Relaxed point defects in CdMg4Se5 (Cmc21)

Each is one defect in a periodic cell, named by the atoms that it adds and removes. Nearby atoms may have rearranged, and its site needn't be the most stable one. Unless it was free, the lattice is the bulk crystal's, which may come from another functional.

One interstitial Mg atom (Cd12Mg49Se60, charge +2), relaxed in r2SCAN+rVV10:
121
Lattice="0 0 -13.696 10.5691 10.9811 0 10.5691 -10.9811 0" pbc="T T T"
Cd 10.576 -8.581 -13.669
Mg 2.175 -1.219 -13.665
Mg 18.982 -1.222 -13.659
Mg 4.276 2.444 -13.691
Mg 16.882 2.44 -13.691
Cd 10.581 6.051 -13.682
Se 8.366 -4.851 -11.189
Se 12.791 -4.856 -11.188
Se 6.367 -1.201 -11.187
Se 14.797 -1.209 -11.19
Se 8.401 2.462 -11.155
Se 12.775 2.46 -11.154
Se 6.342 6.075 -11.177
Se 14.822 6.083 -11.175
Se 10.581 -1.296 -11.088
Se 2.221 -1.211 -11.09
Se 18.944 -1.214 -11.084
Se 4.227 2.421 -11.112
Se 16.943 2.419 -11.112
Se 10.583 -8.614 -11.007
Se 10.585 6.044 -11.021
Cd 10.576 -6.032 -10.406
Mg 4.329 -2.486 -10.36
Mg 16.835 -2.495 -10.363
Mg 6.332 -6.13 -10.311
Mg 14.829 -6.129 -10.31
Mg 8.438 -2.438 -10.324
Mg 12.723 -2.442 -10.327
Mg 2.156 1.203 -10.256
Mg 6.344 1.205 -10.307
Cd 10.587 1.23 -10.301
Mg 14.829 1.196 -10.308
Mg 19.014 1.201 -10.252
Mg 8.428 4.869 -10.307
Mg 12.741 4.867 -10.307
Cd 10.585 8.569 -10.284
Se 4.426 -2.559 -7.784
Se 16.742 -2.568 -7.787
Se 8.414 -2.438 -7.757
Se 12.752 -2.437 -7.759
Se 6.393 -6.179 -7.732
Se 14.773 -6.175 -7.731
Se 10.581 -5.812 -7.733
Se 6.332 1.223 -7.729
Se 14.849 1.214 -7.729
Se 8.406 4.878 -7.738
Se 12.77 4.875 -7.738
Se 2.094 1.12 -7.624
Se 19.089 1.118 -7.618
Se 10.59 1.304 -7.649
Se 10.587 8.718 -7.541
Cd 10.599 -8.23 -7.011
Mg 2.398 -1.384 -7.018
Mg 18.773 -1.39 -7.037
Mg 8.378 -4.821 -6.876
Mg 12.784 -4.82 -6.877
Mg 6.401 -1.178 -6.869
Cd 10.583 -1.221 -6.862
Mg 14.771 -1.188 -6.869
Mg 4.246 2.409 -6.85
Mg 8.441 2.449 -6.888
Mg 12.743 2.444 -6.888
Mg 6.295 6.014 -6.871
Mg 14.877 6.021 -6.872
Cd 10.59 6.072 -6.856
Mg 16.933 2.405 -6.848
Mg 10.572 10.969 -5.753
Se 2.085 -1.141 -4.405
Se 19.069 -1.146 -4.411
Se 10.578 -8.699 -4.307
Se 8.369 -4.873 -4.319
Se 12.78 -4.877 -4.32
Se 6.319 -1.201 -4.304
Se 14.837 -1.209 -4.303
Se 4.265 2.463 -4.29
Se 8.399 2.458 -4.326
Se 12.767 2.459 -4.326
Se 16.894 2.462 -4.289
Se 6.374 6.129 -4.307
Se 14.785 6.135 -4.308
Se 10.578 -1.304 -4.217
Se 10.581 6.004 -4.211
Mg 4.248 -2.436 -3.463
Mg 8.42 -2.441 -3.458
Mg 12.734 -2.447 -3.458
Mg 16.91 -2.442 -3.464
Mg 6.293 -6.094 -3.435
Mg 14.86 -6.094 -3.437
Cd 10.573 -6.01 -3.447
Mg 6.353 1.22 -3.438
Cd 10.583 1.234 -3.446
Mg 14.808 1.212 -3.438
Mg 2.227 1.271 -3.375
Mg 18.93 1.266 -3.375
Mg 8.427 4.849 -3.437
Mg 12.736 4.851 -3.436
Cd 10.575 8.449 -3.316
Se 6.337 -6.132 -0.876
Se 14.816 -6.129 -0.878
Se 8.39 -2.477 -0.907
Se 12.763 -2.481 -0.907
Se 4.217 -2.442 -0.901
Se 16.942 -2.446 -0.902
Se 6.347 1.213 -0.875
Se 14.813 1.207 -0.875
Se 8.403 4.852 -0.882
Se 12.759 4.85 -0.881
Se 10.574 -6.07 -0.81
Se 2.197 1.187 -0.844
Se 18.96 1.182 -0.845
Se 10.581 1.286 -0.799
Se 10.578 8.616 -0.718
Mg 8.417 -4.884 -0.053
Mg 12.734 -4.887 -0.053
Mg 6.334 -1.214 -0.06
Mg 14.823 -1.221 -0.063
Mg 6.332 6.099 -0.051
Cd 10.577 -1.249 -0.043
Mg 8.436 2.435 -0.022
Mg 12.727 2.432 -0.021
Mg 14.826 6.103 -0.049

One interstitial Cd atom (Cd13Mg48Se60, charge +2), relaxed in r2SCAN+rVV10:
121
Lattice="0 0 -13.696 10.5691 10.9811 0 10.5691 -10.9811 0" pbc="T T T"
Cd 10.58 -8.583 -13.666
Mg 2.179 -1.225 -13.665
Mg 18.982 -1.228 -13.665
Mg 4.283 2.442 -13.684
Mg 16.881 2.438 -13.685
Cd 10.584 6.043 -13.677
Se 8.371 -4.855 -11.172
Se 12.79 -4.859 -11.172
Se 6.369 -1.205 -11.169
Se 14.797 -1.212 -11.173
Se 6.346 6.075 -11.165
Se 14.823 6.082 -11.163
Se 10.582 -1.298 -11.077
Se 2.225 -1.215 -11.094
Se 18.942 -1.218 -11.092
Se 4.241 2.426 -11.11
Se 16.933 2.422 -11.11
Se 8.405 2.46 -11.15
Se 12.773 2.458 -11.15
Se 10.585 -8.614 -11.005
Se 10.587 6.037 -11.017
Cd 10.579 -6.038 -10.384
Mg 16.84 -2.494 -10.353
Mg 6.333 -6.13 -10.302
Mg 14.832 -6.127 -10.301
Mg 4.327 -2.488 -10.347
Mg 8.441 -2.442 -10.311
Mg 12.722 -2.446 -10.313
Mg 2.167 1.203 -10.28
Mg 6.351 1.204 -10.298
Cd 10.588 1.228 -10.294
Mg 14.825 1.196 -10.3
Mg 19.008 1.2 -10.278
Mg 8.43 4.865 -10.299
Mg 12.744 4.864 -10.299
Cd 10.585 8.566 -10.306
Se 16.759 -2.559 -7.776
Se 4.415 -2.55 -7.77
Se 6.389 -6.17 -7.725
Se 14.782 -6.166 -7.724
Se 10.584 -5.841 -7.71
Se 8.418 -2.446 -7.745
Se 12.751 -2.445 -7.748
Se 2.146 1.138 -7.657
Se 19.045 1.136 -7.652
Se 6.346 1.218 -7.722
Se 14.84 1.209 -7.723
Se 8.406 4.873 -7.731
Se 12.775 4.87 -7.731
Se 10.593 1.301 -7.641
Se 10.59 8.691 -7.565
Cd 10.603 -8.272 -7.01
Mg 2.392 -1.366 -6.994
Mg 18.783 -1.373 -7.01
Mg 8.385 -4.83 -6.867
Mg 12.783 -4.828 -6.869
Mg 6.402 -1.185 -6.864
Cd 10.585 -1.223 -6.854
Mg 14.774 -1.194 -6.867
Mg 8.447 2.447 -6.879
Mg 12.742 2.442 -6.88
Mg 6.301 6.024 -6.867
Mg 14.875 6.03 -6.866
Mg 4.273 2.422 -6.842
Mg 16.913 2.417 -6.843
Cd 10.592 6.057 -6.849
Cd 0.006 -0.008 -5.751
Se 2.14 -1.17 -4.355
Se 19.018 -1.175 -4.36
Se 10.583 -8.651 -4.258
Se 8.365 -4.865 -4.31
Se 12.791 -4.869 -4.311
Se 6.334 -1.197 -4.298
Se 14.827 -1.205 -4.3
Se 4.265 2.458 -4.282
Se 8.402 2.459 -4.317
Se 12.769 2.459 -4.317
Se 16.901 2.457 -4.282
Se 6.371 6.116 -4.301
Se 14.794 6.121 -4.301
Se 10.58 -1.302 -4.208
Se 10.584 6.005 -4.204
Mg 6.301 -6.103 -3.424
Mg 14.859 -6.103 -3.426
Cd 10.577 -5.965 -3.424
Mg 4.297 -2.463 -3.436
Mg 16.865 -2.469 -3.437
Mg 8.426 -2.437 -3.446
Mg 12.733 -2.441 -3.447
Mg 6.356 1.221 -3.427
Cd 10.585 1.235 -3.438
Mg 14.812 1.213 -3.431
Mg 2.229 1.265 -3.361
Mg 18.936 1.26 -3.363
Mg 8.43 4.85 -3.429
Mg 12.738 4.85 -3.428
Cd 10.578 8.449 -3.308
Se 6.343 -6.134 -0.866
Se 14.816 -6.131 -0.868
Se 8.394 -2.48 -0.894
Se 12.764 -2.482 -0.895
Se 16.932 -2.453 -0.881
Se 4.229 -2.449 -0.879
Se 6.351 1.207 -0.865
Se 14.815 1.203 -0.868
Se 8.403 4.85 -0.875
Se 12.764 4.848 -0.874
Se 10.578 -6.067 -0.791
Se 2.202 1.184 -0.83
Se 18.961 1.181 -0.833
Se 10.583 1.283 -0.79
Se 10.581 8.609 -0.709
Mg 8.419 -4.886 -0.035
Mg 12.737 -4.887 -0.035
Mg 6.341 -1.217 -0.039
Cd 10.579 -1.25 -0.03
Mg 14.819 -1.222 -0.043
Mg 8.439 2.433 -0.015
Mg 12.729 2.43 -0.015
Mg 6.332 6.092 -0.036
Mg 14.831 6.095 -0.034
